Relaxed structures from a DFT study of BCl3 adsorbed on hydroxylated monoclinic HfO2(-111), with 2.3 terminal OH and 2.3 bridging OH per nm²

They can include metastable forms and reference structures, such as a clean host or a free molecule. Learned potentials proposed many of the starting structures, and made any amorphous part.

A slab (BCl3H12Hf36O78), relaxed in r2SCAN+rVV10 with the first 45 atoms held:
130
Lattice="11.8704 0 0 -4.9449 11.0328 0 0 0 32" pbc="T T F"
H 5.751 0.775 5.004
H 0.148 4.439 5
H 6.411 8.122 5.001
O 6.536 0.742 5.556
O 0.933 4.409 5.553
O 7.196 8.091 5.554
H 7.313 2.317 5.789
H 1.708 5.995 5.787
H -3.897 9.674 5.787
O 7.827 3.063 6.194
O 2.221 6.74 6.193
O -3.384 10.418 6.194
O 10.59 0.437 6.717
O 4.985 4.115 6.717
O -0.62 7.793 6.717
O 4.18 0.523 6.891
O -1.425 4.201 6.891
O 4.84 7.878 6.891
O 1.743 1.992 7.309
Hf 9.5 2.307 7.263
O 8.008 5.67 7.308
Hf 3.895 5.984 7.263
O 2.403 9.348 7.307
Hf -1.71 9.662 7.263
Hf 6.26 0.164 7.485
O 8.253 0.694 7.528
Hf 3.756 2.563 7.468
Hf 0.655 3.841 7.484
O 2.648 4.372 7.528
Hf -1.849 6.241 7.467
Hf 6.92 7.519 7.484
O -2.957 8.05 7.527
Hf 4.416 9.918 7.467
Hf 0.508 0.409 7.787
Hf 6.774 4.087 7.787
Hf 1.168 7.764 7.787
O 5.817 2.115 8.188
O 0.213 5.793 8.187
O 6.478 9.47 8.187
O -0.555 2.245 8.378
O 5.71 5.923 8.378
O 0.104 9.6 8.378
O 8.502 3.201 8.729
O 2.897 6.879 8.728
O -2.708 10.556 8.728
O 3.7 2.78 9.434
O -1.903 6.445 9.434
O 4.366 10.123 9.434
O 6.609 0.147 9.786
O 1.014 3.829 9.789
O 7.278 7.521 9.796
O 0.206 0.289 9.943
O 6.466 3.984 9.946
O 0.86 7.654 9.937
Hf 5.486 1.989 10.304
Hf -0.106 5.649 10.293
Hf 6.147 9.333 10.293
Hf -0.263 2.278 10.548
Hf 0.386 9.634 10.544
O 4.218 0.411 10.593
O -1.375 4.088 10.604
Hf 5.995 5.967 10.577
O 4.876 7.774 10.589
O 9.635 1.671 10.678
Hf 8.514 3.49 10.748
O 4.03 5.367 10.716
O -1.601 9.034 10.679
Hf -2.693 10.86 10.744
Hf 2.906 7.18 10.752
Hf 8.358 0.118 10.976
Hf 2.764 3.793 11
Hf -2.845 7.459 10.982
O 1.768 1.792 11.343
O 8.046 5.47 11.338
O 2.413 9.158 11.344
O 7.243 1.95 11.483
O 1.637 5.635 11.505
O -3.985 9.305 11.558
O -1.058 6.673 11.847
O 4.522 2.971 11.861
O 5.217 10.323 11.868
O -0.279 2.533 12.577
O 6.055 6.348 12.593
O 0.349 9.89 12.578
O 8.841 3.521 12.902
O 3.192 7.251 12.931
O -2.395 10.886 12.899
O 8.021 0.001 13.052
O 2.392 3.637 13.085
O -3.169 7.34 13.096
Hf 1.481 1.695 13.508
Hf 7.745 5.342 13.477
Hf 2.11 9.057 13.499
O -0.012 5.07 13.739
Hf -3.606 9.303 13.714
O 5.597 1.38 13.75
Hf 7.591 1.919 13.781
O 6.518 3.748 13.797
Hf 1.99 5.612 13.785
Hf -1.108 6.874 13.81
Hf 5.157 10.592 13.824
Hf 4.492 3.224 13.851
O 0.265 0.091 13.999
Hf -1.252 3.467 14.045
O 0.886 7.459 13.995
O 6.306 8.755 13.97
Hf 4.956 7.182 14.099
Hf -0.599 10.846 14.055
O 4.054 5.245 14.201
O 9.674 1.563 14.401
O -1.618 8.937 14.453
O 3.902 9.089 14.516
O 3.257 1.645 14.582
O -2.343 5.332 14.566
O 0.432 2.715 15.1
O 6.625 6.123 15.107
O 1.064 10.07 15.102
H 0.958 3.452 15.506
H 1.586 10.816 15.506
O 7.311 1.322 15.697
O 1.767 5.021 15.704
O -3.757 8.867 15.933
H 8.064 1.321 16.293
H 2.536 5.023 16.283
H 7.447 8.261 16.293
H -2.904 8.606 16.302
B 6.229 5.763 16.381
Cl 5.471 4.046 16.627
Cl 4.694 7.074 16.709
Cl 7.471 6.086 17.692
